Relaxed structures from a DFT study of B2H6 adsorbed on bare TiN(111), ending in Ti

They can include metastable forms and reference structures, such as a clean host or a free molecule. Learned potentials proposed many of the starting structures, and made any amorphous part.

A slab (B2H6N36O12Ti48, net moment 5.2 μB), relaxed in r2SCAN+rVV10 with the first 48 atoms held:
104
Lattice="10.3475 0 0 -5.1737 8.9612 0 0 0 29" pbc="T T F"
O 1.725 0 5
O 6.898 0 5
O -0.862 1.494 5
O 4.311 1.494 5
O 1.725 2.987 5
O 6.898 2.987 5
O -0.862 4.481 5
O 4.311 4.481 5
O -3.449 5.974 5
O 1.725 5.974 5
O -0.862 7.468 5
O 4.311 7.468 5
Ti 3.449 0 5.95
Ti 8.623 0 5.95
Ti 0.862 1.494 5.95
Ti 6.036 1.494 5.95
Ti -1.725 2.987 5.95
Ti 3.449 2.987 5.95
Ti 0.862 4.481 5.95
Ti 6.036 4.481 5.95
Ti -1.725 5.974 5.95
Ti 3.449 5.974 5.95
Ti -4.311 7.468 5.95
Ti 0.862 7.468 5.95
N 0 0 7.17
N 5.174 0 7.17
N 2.587 1.494 7.17
N 7.761 1.494 7.17
N 0 2.987 7.17
N 5.174 2.987 7.17
N -2.587 4.481 7.17
N 2.587 4.481 7.17
N 0 5.974 7.17
N 5.174 5.974 7.17
N -2.587 7.468 7.17
N 2.587 7.468 7.17
Ti 1.725 0 8.389
Ti 6.898 0 8.389
Ti -0.862 1.494 8.389
Ti 4.311 1.494 8.389
Ti 1.725 2.987 8.389
Ti 6.898 2.987 8.389
Ti -0.862 4.481 8.389
Ti 4.311 4.481 8.389
Ti -3.449 5.974 8.389
Ti 1.725 5.974 8.389
Ti -0.862 7.468 8.389
Ti 4.311 7.468 8.389
N 3.455 0.008 9.629
N 0.866 1.502 9.63
N 6.043 1.493 9.63
N -1.726 2.99 9.634
N 3.454 2.994 9.627
N 0.859 4.48 9.632
N 6.042 4.479 9.626
N -1.729 5.976 9.63
N 3.452 5.974 9.623
N -4.305 7.475 9.626
N 0.861 7.469 9.628
N 3.453 8.958 9.626
Ti 5.185 5.977 10.84
Ti 0.005 0.007 10.867
Ti 2.59 1.509 10.867
Ti 7.764 1.477 10.868
Ti -0.005 2.987 10.876
Ti 5.184 2.991 10.869
Ti 2.578 4.477 10.871
Ti 7.756 4.481 10.879
Ti -0.01 5.97 10.865
Ti -2.577 7.48 10.867
Ti 2.587 7.463 10.852
Ti 0.013 8.957 10.868
N 1.737 0.026 12.067
N -0.858 1.493 12.098
N 4.314 1.506 12.086
N 1.719 2.987 12.089
N 6.9 2.996 12.091
N -0.867 4.483 12.097
N 4.326 4.481 12.057
N 1.702 5.977 12.073
N 6.892 5.979 12.09
N -0.857 7.471 12.094
N 4.326 7.469 12.073
N 1.746 8.942 12.075
Ti 3.449 0.015 13.205
Ti 0.88 1.496 13.205
Ti 6.05 1.511 13.186
Ti 3.47 3.037 13.249
Ti 8.609 2.984 13.211
Ti 0.872 4.484 13.211
Ti -1.733 5.985 13.216
Ti 3.473 5.967 13.199
Ti -4.285 7.472 13.198
Ti 0.884 7.471 13.192
Ti 3.447 8.947 13.219
Ti 5.967 4.517 13.318
H 5.169 2.875 14.114
H 3.653 7.121 14.721
B 4.835 6.494 14.855
H 5.749 7.286 15.144
B 4.659 4.779 15.213
H 5.859 4.412 15.282
H 3.963 4.158 15.965
H 4.729 5.904 16.006

A slab (B2H6N36O12Ti48, net moment 4.3 μB), relaxed in r2SCAN+rVV10 with the first 48 atoms held:
104
Lattice="10.3475 0 0 -5.1737 8.9612 0 0 0 29" pbc="T T F"
O 1.725 0 5
O 6.898 0 5
O -0.862 1.494 5
O 4.311 1.494 5
O 1.725 2.987 5
O 6.898 2.987 5
O -0.862 4.481 5
O 4.311 4.481 5
O -3.449 5.974 5
O 1.725 5.974 5
O -0.862 7.468 5
O 4.311 7.468 5
Ti 3.449 0 5.95
Ti 8.623 0 5.95
Ti 0.862 1.494 5.95
Ti 6.036 1.494 5.95
Ti -1.725 2.987 5.95
Ti 3.449 2.987 5.95
Ti 0.862 4.481 5.95
Ti 6.036 4.481 5.95
Ti -1.725 5.974 5.95
Ti 3.449 5.974 5.95
Ti -4.311 7.468 5.95
Ti 0.862 7.468 5.95
N 0 0 7.17
N 5.174 0 7.17
N 2.587 1.494 7.17
N 7.761 1.494 7.17
N 0 2.987 7.17
N 5.174 2.987 7.17
N -2.587 4.481 7.17
N 2.587 4.481 7.17
N 0 5.974 7.17
N 5.174 5.974 7.17
N -2.587 7.468 7.17
N 2.587 7.468 7.17
Ti 1.725 0 8.389
Ti 6.898 0 8.389
Ti -0.862 1.494 8.389
Ti 4.311 1.494 8.389
Ti 1.725 2.987 8.389
Ti 6.898 2.987 8.389
Ti -0.862 4.481 8.389
Ti 4.311 4.481 8.389
Ti -3.449 5.974 8.389
Ti 1.725 5.974 8.389
Ti -0.862 7.468 8.389
Ti 4.311 7.468 8.389
N 8.627 0.01 9.627
N 0.865 1.496 9.626
N 6.03 1.498 9.632
N 3.449 2.988 9.626
N 8.618 2.99 9.629
N 0.865 4.484 9.627
N 6.033 4.48 9.632
N -1.721 5.97 9.627
N 3.455 5.983 9.629
N -4.308 7.47 9.629
N 0.865 7.47 9.628
N -1.719 8.958 9.628
Ti 2.596 1.486 10.855
Ti 7.744 1.502 10.873
Ti -0.012 2.99 10.853
Ti 5.154 2.989 10.879
Ti 2.597 4.489 10.853
Ti 7.751 4.476 10.876
Ti 0.01 5.976 10.859
Ti 5.177 5.98 10.875
Ti -2.581 7.457 10.866
Ti 2.589 7.481 10.867
Ti -5.164 8.955 10.87
Ti 0.002 8.955 10.876
N 9.471 1.502 12.047
N 1.73 2.983 12.047
N 6.908 0.017 12.093
N 4.315 1.487 12.092
N 6.892 2.991 12.092
N -0.877 4.475 12.077
N 4.313 4.495 12.093
N 1.742 5.989 12.071
N 6.89 5.974 12.093
N -0.858 7.469 12.09
N 4.317 7.476 12.092
N -3.436 8.955 12.074
Ti 3.437 0.011 13.198
Ti 8.64 0.017 13.206
Ti 0.86 1.527 13.239
Ti 6.044 1.508 13.208
Ti 3.416 2.996 13.226
Ti 0.863 4.465 13.21
Ti 6.048 4.477 13.209
Ti -1.7 5.979 13.191
Ti 3.451 5.987 13.199
Ti -4.293 7.488 13.212
Ti 0.874 7.453 13.202
Ti -1.666 2.982 13.286
H 0.006 5.981 14.184
H 2.334 4.152 14.437
H -0.559 1.708 14.523
H 2.333 1.887 14.493
B 0.005 2.943 14.77
B 1.66 2.994 15.042
H -0.988 3.424 15.328
H 2.183 3.059 16.117

A slab (B2H6N36O12Ti48, net moment 5.2 μB), relaxed in r2SCAN+rVV10 with the first 48 atoms held:
104
Lattice="10.3475 0 0 -5.1737 8.9612 0 0 0 29" pbc="T T F"
O 1.725 0 5
O 6.898 0 5
O -0.862 1.494 5
O 4.311 1.494 5
O 1.725 2.987 5
O 6.898 2.987 5
O -0.862 4.481 5
O 4.311 4.481 5
O -3.449 5.974 5
O 1.725 5.974 5
O -0.862 7.468 5
O 4.311 7.468 5
Ti 3.449 0 5.95
Ti 8.623 0 5.95
Ti 0.862 1.494 5.95
Ti 6.036 1.494 5.95
Ti -1.725 2.987 5.95
Ti 3.449 2.987 5.95
Ti 0.862 4.481 5.95
Ti 6.036 4.481 5.95
Ti -1.725 5.974 5.95
Ti 3.449 5.974 5.95
Ti -4.311 7.468 5.95
Ti 0.862 7.468 5.95
N 0 0 7.17
N 5.174 0 7.17
N 2.587 1.494 7.17
N 7.761 1.494 7.17
N 0 2.987 7.17
N 5.174 2.987 7.17
N -2.587 4.481 7.17
N 2.587 4.481 7.17
N 0 5.974 7.17
N 5.174 5.974 7.17
N -2.587 7.468 7.17
N 2.587 7.468 7.17
Ti 1.725 0 8.389
Ti 6.898 0 8.389
Ti -0.862 1.494 8.389
Ti 4.311 1.494 8.389
Ti 1.725 2.987 8.389
Ti 6.898 2.987 8.389
Ti -0.862 4.481 8.389
Ti 4.311 4.481 8.389
Ti -3.449 5.974 8.389
Ti 1.725 5.974 8.389
Ti -0.862 7.468 8.389
Ti 4.311 7.468 8.389
N 8.62 0 9.632
N 0.865 1.494 9.622
N 6.032 1.495 9.63
N -1.726 2.989 9.628
N 3.455 2.994 9.626
N 0.866 4.478 9.626
N 6.041 4.488 9.629
N -1.718 5.974 9.63
N 3.453 5.983 9.63
N -4.307 7.474 9.627
N 0.86 7.471 9.634
N -1.719 8.96 9.626
Ti 2.597 1.497 10.841
Ti 5.169 0.001 10.88
Ti 7.75 1.49 10.865
Ti 0 2.983 10.852
Ti 5.183 3 10.867
Ti -2.575 4.476 10.868
Ti 2.592 4.488 10.867
Ti 0.003 5.958 10.868
Ti 5.177 5.99 10.867
Ti -2.576 7.471 10.869
Ti 2.582 7.468 10.876
Ti 5.164 8.957 10.87
N 1.739 0 12.057
N 6.894 0.003 12.097
N 4.305 1.499 12.09
N 9.462 1.497 12.073
N 1.738 2.989 12.072
N 6.903 2.99 12.093
N -0.841 4.462 12.075
N 4.324 4.507 12.067
N -3.447 5.987 12.086
N 1.728 5.974 12.098
N -0.861 7.477 12.092
N 4.306 7.468 12.088
Ti 8.632 0.003 13.211
Ti 0.885 1.486 13.198
Ti 6.027 1.505 13.216
Ti -1.704 2.99 13.192
Ti 3.475 2.992 13.198
Ti 0.86 4.466 13.219
Ti 6.036 4.496 13.205
Ti -1.711 5.991 13.186
Ti 3.467 5.976 13.205
Ti -4.292 7.517 13.249
Ti 0.848 7.465 13.211
Ti 3.38 0.037 13.319
H -2.592 7.355 14.114
H 1.063 2.642 14.718
B 2.246 2.016 14.854
H 3.158 2.809 15.143
B 2.07 0.301 15.213
H -1.906 8.894 15.284
H 2.138 1.427 16.006
H -3.803 8.642 15.964

A slab (B2H6N36O12Ti48, net moment 1 μB), relaxed in rev-vdW-DF2 with the first 48 atoms held:
104
Lattice="10.362 0 0 -5.181 8.9737 0 0 0 29.0406" pbc="T T F"
O 1.727 0 5.007
O 6.908 0 5.007
O -0.863 1.496 5.007
O 4.317 1.496 5.007
O 1.727 2.991 5.007
O 6.908 2.991 5.007
O -0.863 4.487 5.007
O 4.317 4.487 5.007
O -3.454 5.982 5.007
O 1.727 5.982 5.007
O -0.863 7.479 5.007
O 4.317 7.479 5.007
Ti 3.454 0 5.958
Ti 8.635 0 5.958
Ti 0.863 1.496 5.958
Ti 6.045 1.496 5.958
Ti -1.727 2.991 5.958
Ti 3.454 2.991 5.958
Ti 0.863 4.487 5.958
Ti 6.045 4.487 5.958
Ti -1.727 5.982 5.958
Ti 3.454 5.982 5.958
Ti -4.317 7.479 5.958
Ti 0.863 7.479 5.958
N 0 0 7.18
N 5.181 0 7.18
N 2.591 1.496 7.18
N 7.772 1.496 7.18
N 0 2.991 7.18
N 5.181 2.991 7.18
N -2.591 4.487 7.18
N 2.591 4.487 7.18
N 0 5.982 7.18
N 5.181 5.982 7.18
N -2.591 7.479 7.18
N 2.591 7.479 7.18
Ti 1.727 0 8.401
Ti 6.908 0 8.401
Ti -0.863 1.496 8.401
Ti 4.317 1.496 8.401
Ti 1.727 2.991 8.401
Ti 6.908 2.991 8.401
Ti -0.863 4.487 8.401
Ti 4.317 4.487 8.401
Ti -3.454 5.982 8.401
Ti 1.727 5.982 8.401
Ti -0.863 7.479 8.401
Ti 4.317 7.479 8.401
N 3.446 0.001 9.644
N 8.637 0.005 9.631
N 0.868 1.498 9.64
N 6.042 1.499 9.641
N -1.725 2.996 9.638
N 3.456 2.993 9.645
N 0.869 4.495 9.637
N 6.05 4.484 9.642
N -1.727 5.981 9.644
N 3.462 5.986 9.638
N -4.314 7.476 9.636
N 0.861 7.486 9.639
Ti 5.161 0.013 10.882
Ti 2.595 1.502 10.89
Ti 7.762 1.507 10.873
Ti 0.012 3.005 10.861
Ti 5.185 2.986 10.894
Ti -2.576 4.476 10.889
Ti 2.593 4.498 10.882
Ti 0 5.984 10.886
Ti 5.194 5.982 10.887
Ti -2.598 7.469 10.887
Ti 2.591 7.48 10.867
Ti -5.164 8.96 10.863
N -0.86 1.512 12.043
N 1.724 0.007 12.12
N 6.884 0.004 12.084
N 4.329 1.508 12.13
N 1.74 2.999 12.113
N 6.904 2.989 12.127
N -0.848 4.488 12.108
N 4.323 4.486 12.117
N 1.738 6.003 12.101
N 6.902 5.982 12.127
N -0.865 7.485 12.112
N 4.322 7.456 12.085
Ti 8.658 0.019 13.186
Ti 6.086 1.486 13.243
Ti -1.706 2.986 13.239
Ti 3.461 2.985 13.213
Ti 0.858 4.481 13.198
Ti 6.051 4.491 13.215
Ti -1.75 6.015 13.213
Ti 3.457 5.977 13.199
Ti 0.874 7.482 13.204
Ti -1.728 8.964 13.217
Ti 0.789 1.506 13.271
Ti 5.996 7.56 13.3
H 0.015 3.07 14.208
H -2.58 7.484 14.226
H 7.644 0.376 14.749
B 10.257 0.11 14.81
B 8.762 1.133 14.96
H 0.784 0.918 15.199
H 5.35 7.916 15.213
H 8.662 1.876 15.901

A slab (B2H6N36O12Ti48, net moment 0.8 μB), relaxed in vdW-DF2 with the first 48 atoms held:
104
Lattice="10.6041 0 0 -5.3021 9.1834 0 0 0 29.7192" pbc="T T F"
O 1.768 0 5.124
O 7.069 0 5.124
O -0.883 1.531 5.124
O 4.418 1.531 5.124
O 1.768 3.061 5.124
O 7.069 3.061 5.124
O -0.883 4.592 5.124
O 4.418 4.592 5.124
O -3.535 6.122 5.124
O 1.768 6.122 5.124
O -0.883 7.653 5.124
O 4.418 7.653 5.124
Ti 3.534 0 6.098
Ti 8.837 0 6.098
Ti 0.883 1.531 6.098
Ti 6.186 1.531 6.098
Ti -1.768 3.061 6.098
Ti 3.534 3.061 6.098
Ti 0.883 4.592 6.098
Ti 6.186 4.592 6.098
Ti -1.768 6.122 6.098
Ti 3.534 6.122 6.098
Ti -4.418 7.653 6.098
Ti 0.883 7.653 6.098
N 0 0 7.348
N 5.302 0 7.348
N 2.651 1.531 7.348
N 7.953 1.531 7.348
N 0 3.061 7.348
N 5.302 3.061 7.348
N -2.651 4.592 7.348
N 2.651 4.592 7.348
N 0 6.122 7.348
N 5.302 6.122 7.348
N -2.651 7.653 7.348
N 2.651 7.653 7.348
Ti 1.768 0 8.597
Ti 7.069 0 8.597
Ti -0.883 1.531 8.597
Ti 4.418 1.531 8.597
Ti 1.768 3.061 8.597
Ti 7.069 3.061 8.597
Ti -0.883 4.592 8.597
Ti 4.418 4.592 8.597
Ti -3.535 6.122 8.597
Ti 1.768 6.122 8.597
Ti -0.883 7.653 8.597
Ti 4.418 7.653 8.597
N 3.527 0.001 9.866
N 8.839 0.004 9.855
N 0.886 1.532 9.862
N 6.185 1.533 9.863
N -1.766 3.063 9.861
N 3.536 3.062 9.865
N 0.887 4.597 9.858
N 6.191 4.591 9.863
N -1.768 6.12 9.865
N 3.543 6.127 9.86
N -4.416 7.654 9.86
N 0.882 7.659 9.861
Ti 5.283 0.01 11.13
Ti 2.655 1.538 11.136
Ti 7.944 1.538 11.131
Ti 0.01 3.072 11.115
Ti 5.307 3.058 11.141
Ti -2.634 4.575 11.138
Ti 2.652 4.603 11.127
Ti -0.002 6.121 11.134
Ti 5.317 6.126 11.139
Ti -2.66 7.642 11.139
Ti 2.652 7.657 11.121
Ti -5.284 9.168 11.121
N -0.879 1.546 12.329
N 1.764 0.005 12.403
N 7.046 0.004 12.382
N 4.426 1.544 12.401
N 1.78 3.069 12.39
N 7.064 3.057 12.408
N -0.871 4.59 12.391
N 4.423 4.591 12.395
N 1.777 6.141 12.376
N 7.063 6.119 12.406
N 4.421 7.632 12.375
N -0.886 7.656 12.392
Ti 8.867 0.026 13.52
Ti 6.2 1.527 13.543
Ti 3.539 3.053 13.513
Ti 0.877 4.586 13.504
Ti 6.192 4.596 13.519
Ti 3.532 6.107 13.499
Ti -1.796 6.151 13.519
Ti 0.889 7.647 13.504
Ti -1.764 9.176 13.52
Ti 0.82 1.539 13.589
Ti -1.758 3.054 13.556
Ti 6.125 7.741 13.629
H 0.014 3.148 14.49
H -2.635 7.664 14.515
H 7.889 0.306 15.143
B 10.502 0.132 15.151
B 8.932 1.08 15.349
H 0.757 0.944 15.535
H 5.482 8.169 15.555
H 8.844 1.768 16.313

A slab (B2H6N36O12Ti48, net moment 2.5 μB), relaxed in RPBE with the first 48 atoms held:
104
Lattice="10.4686 0 0 -5.2343 9.066 0 0 0 29.3393" pbc="T T F"
O 1.745 0 5.059
O 6.979 0 5.059
O -0.872 1.512 5.059
O 4.361 1.512 5.059
O 1.745 3.022 5.059
O 6.979 3.022 5.059
O -0.872 4.533 5.059
O 4.361 4.533 5.059
O -3.489 6.044 5.059
O 1.745 6.044 5.059
O -0.872 7.555 5.059
O 4.361 7.555 5.059
Ti 3.489 0 6.02
Ti 8.724 0 6.02
Ti 0.872 1.512 6.02
Ti 6.107 1.512 6.02
Ti -1.745 3.022 6.02
Ti 3.489 3.022 6.02
Ti 0.872 4.533 6.02
Ti 6.107 4.533 6.02
Ti -1.745 6.044 6.02
Ti 3.489 6.044 6.02
Ti -4.361 7.555 6.02
Ti 0.872 7.555 6.02
N 0 0 7.254
N 5.234 0 7.254
N 2.617 1.512 7.254
N 7.852 1.512 7.254
N 0 3.022 7.254
N 5.234 3.022 7.254
N -2.617 4.533 7.254
N 2.617 4.533 7.254
N 0 6.044 7.254
N 5.234 6.044 7.254
N -2.617 7.555 7.254
N 2.617 7.555 7.254
Ti 1.745 0 8.487
Ti 6.979 0 8.487
Ti -0.872 1.512 8.487
Ti 4.361 1.512 8.487
Ti 1.745 3.022 8.487
Ti 6.979 3.022 8.487
Ti -0.872 4.533 8.487
Ti 4.361 4.533 8.487
Ti -3.489 6.044 8.487
Ti 1.745 6.044 8.487
Ti -0.872 7.555 8.487
Ti 4.361 7.555 8.487
N 3.482 0.002 9.744
N 8.726 0.005 9.731
N 0.877 1.514 9.739
N 6.105 1.515 9.74
N -1.742 3.025 9.738
N 3.492 3.024 9.744
N 0.878 4.541 9.736
N 6.112 4.532 9.741
N -1.744 6.042 9.743
N 3.498 6.048 9.738
N -4.358 7.554 9.737
N 0.872 7.563 9.738
Ti 5.215 0.013 10.994
Ti 2.622 1.519 11.002
Ti 7.841 1.52 10.99
Ti 0.013 3.035 10.974
Ti 5.239 3.017 11.007
Ti -2.601 4.519 11.002
Ti 2.618 4.545 10.995
Ti 0 6.044 10.998
Ti 5.248 6.047 11.002
Ti -2.624 7.545 10.999
Ti 2.618 7.559 10.982
Ti -5.216 9.051 10.978
N 1.743 0.007 12.244
N 6.957 0.005 12.218
N -0.869 1.527 12.169
N 1.757 3.03 12.236
N -0.857 4.534 12.231
N 4.367 4.533 12.239
N 6.976 6.043 12.249
N 1.755 6.065 12.223
N 4.366 7.534 12.214
N -0.874 7.562 12.234
N 4.372 1.524 12.25
N 6.975 3.019 12.252
Ti 8.755 0.023 13.334
Ti 3.496 3.017 13.347
Ti 0.866 4.525 13.33
Ti 6.116 4.54 13.349
Ti 3.49 6.037 13.333
Ti -1.769 6.079 13.344
Ti 0.882 7.555 13.334
Ti -1.745 9.057 13.347
Ti 0.795 1.522 13.409
Ti 6.139 1.504 13.371
Ti -1.723 3.017 13.371
Ti -4.41 7.643 13.437
H 0.013 3.107 14.349
H -2.6 7.56 14.365
H 7.777 0.337 14.94
B 10.387 0.112 14.965
B 8.865 1.119 15.139
H 0.795 0.935 15.356
H 5.432 8.025 15.397
H 8.763 1.822 16.11

A slab (N36O12Ti48, net moment 8.1 μB), relaxed in RPBE with the first 48 atoms held:
96
Lattice="10.4686 0 0 -5.2343 9.066 0 0 0 29.3393" pbc="T T F"
O 1.745 0 5.059
O 6.979 0 5.059
O -0.872 1.512 5.059
O 4.361 1.512 5.059
O 1.745 3.022 5.059
O 6.979 3.022 5.059
O -0.872 4.533 5.059
O 4.361 4.533 5.059
O -3.489 6.044 5.059
O 1.745 6.044 5.059
O -0.872 7.555 5.059
O 4.361 7.555 5.059
Ti 3.489 0 6.02
Ti 8.724 0 6.02
Ti 0.872 1.512 6.02
Ti 6.107 1.512 6.02
Ti -1.745 3.022 6.02
Ti 3.489 3.022 6.02
Ti 0.872 4.533 6.02
Ti 6.107 4.533 6.02
Ti -1.745 6.044 6.02
Ti 3.489 6.044 6.02
Ti -4.361 7.555 6.02
Ti 0.872 7.555 6.02
N 0 0 7.254
N 5.234 0 7.254
N 2.617 1.512 7.254
N 7.852 1.512 7.254
N 0 3.022 7.254
N 5.234 3.022 7.254
N -2.617 4.533 7.254
N 2.617 4.533 7.254
N 0 6.044 7.254
N 5.234 6.044 7.254
N -2.617 7.555 7.254
N 2.617 7.555 7.254
Ti 1.745 0 8.487
Ti 6.979 0 8.487
Ti -0.872 1.512 8.487
Ti 4.361 1.512 8.487
Ti 1.745 3.022 8.487
Ti 6.979 3.022 8.487
Ti -0.872 4.533 8.487
Ti 4.361 4.533 8.487
Ti -3.489 6.044 8.487
Ti 1.745 6.044 8.487
Ti -0.872 7.555 8.487
Ti 4.361 7.555 8.487
N 3.491 0.003 9.741
N 8.726 0.003 9.741
N 0.874 1.514 9.741
N 6.108 1.514 9.741
N -1.743 3.025 9.741
N 3.491 3.025 9.742
N 0.874 4.536 9.741
N 6.108 4.536 9.741
N -1.743 6.047 9.741
N 3.491 6.047 9.741
N -4.36 7.558 9.741
N 0.874 7.558 9.741
Ti 0 0.001 10.995
Ti 5.235 0.001 10.995
Ti 2.618 1.512 10.995
Ti 7.852 1.512 10.995
Ti 0 3.023 10.995
Ti 5.235 3.023 10.995
Ti -2.617 4.534 10.995
Ti 2.617 4.534 10.995
Ti 0.001 6.045 10.995
Ti 5.235 6.045 10.995
Ti -2.617 7.556 10.995
Ti 2.618 7.556 10.995
N 1.747 0.005 12.237
N 6.981 0.005 12.237
N -0.87 1.516 12.237
N 4.364 1.516 12.237
N 1.747 3.027 12.237
N 6.981 3.027 12.236
N -0.87 4.538 12.237
N 4.364 4.538 12.237
N -3.487 6.049 12.237
N 1.747 6.049 12.237
N -0.87 7.56 12.237
N 4.364 7.56 12.237
Ti 3.495 0.009 13.353
Ti 8.729 0.009 13.353
Ti 0.878 1.52 13.353
Ti 6.112 1.52 13.353
Ti -1.74 3.031 13.353
Ti 3.495 3.031 13.353
Ti 0.878 4.542 13.353
Ti 6.112 4.542 13.353
Ti -1.74 6.053 13.353
Ti 3.495 6.053 13.353
Ti -4.357 7.564 13.353
Ti 0.878 7.564 13.353
